Relaxed point defects in Ta3NC2 (R-3m)

Each is one defect in a periodic cell, named by the atoms that it adds and removes. Nearby atoms may have rearranged, and its site needn't be the most stable one. Unless it was free, the lattice is the bulk crystal's, which may come from another functional.

One N vacancy (C24N11Ta36), relaxed in r2SCAN:
71
Lattice="3.0638 -3.5378 -8.0596 -6.1276 1.7689 -8.0596 0 10.6134 0" pbc="T T T"
C -3.06 -0.001 -14.82
C -3.08 5.309 -14.809
Ta -1.532 -0.872 -13.494
Ta -3.071 1.762 -13.498
Ta -1.567 4.403 -13.459
Ta -3.063 7.073 -13.493
N -3.065 -0.002 -12.087
N -1.553 2.616 -12.09
N -3.105 5.308 -12.09
N -1.554 7.996 -12.086
Ta -0.003 -1.776 -10.683
Ta -4.583 0.885 -10.677
Ta -1.537 0.872 -10.678
Ta -3.058 3.543 -10.688
Ta 0 3.5 -10.721
Ta -4.605 6.197 -10.68
Ta -1.566 6.213 -10.717
Ta -3.071 8.852 -10.671
C 0.003 5.307 -9.469
C 1.539 -2.656 -9.377
C -0.012 -0.012 -9.358
C 1.528 2.644 -9.379
C -4.589 2.659 -9.365
C -1.531 2.65 -9.378
C -3.067 5.325 -9.371
C -4.594 7.967 -9.352
C -1.545 7.964 -9.363
C -3.064 -0.008 -9.345
Ta 1.526 -0.894 -8.056
Ta -6.119 1.767 -8.062
Ta -3.058 1.774 -8.056
Ta -0.005 1.764 -8.063
Ta 3.055 1.771 -8.057
Ta -4.59 4.432 -8.063
Ta -1.518 4.435 -8.115
Ta 1.525 4.427 -8.117
Ta 0.002 7.061 -8.112
Ta -3.066 7.09 -8.007
Ta -4.589 9.724 -8.002
Ta -1.545 9.717 -8.004
C 1.525 0.879 -6.754
C 0.001 3.546 -6.774
C -3.052 3.55 -6.761
C -1.518 6.187 -6.756
C 1.53 6.184 -6.767
C -1.533 0.888 -6.741
C -4.603 6.194 -6.743
C 0.003 8.826 -6.748
C -4.592 11.507 -6.74
C -3.067 8.844 -6.65
Ta -0.006 -0.006 -5.431
Ta -1.527 2.666 -5.441
Ta 1.519 2.653 -5.442
Ta -3.061 5.314 -5.436
Ta 0.008 5.299 -5.449
Ta -1.498 7.939 -5.403
Ta 1.541 7.954 -5.439
Ta -3.064 10.651 -5.398
N -1.511 0.922 -4.029
N 1.532 0.884 -4.03
N -3.064 3.538 -4.03
N 0.001 3.539 -4.032
N -1.51 6.155 -4.033
N 1.532 6.191 -4.03
N 0.041 8.843 -4.029
Ta -1.496 9.748 -2.66
Ta 0.007 1.776 -2.621
Ta -1.531 4.41 -2.625
Ta -0.001 7.078 -2.626
C -0.004 3.538 -1.299
C 0.016 8.842 -1.31
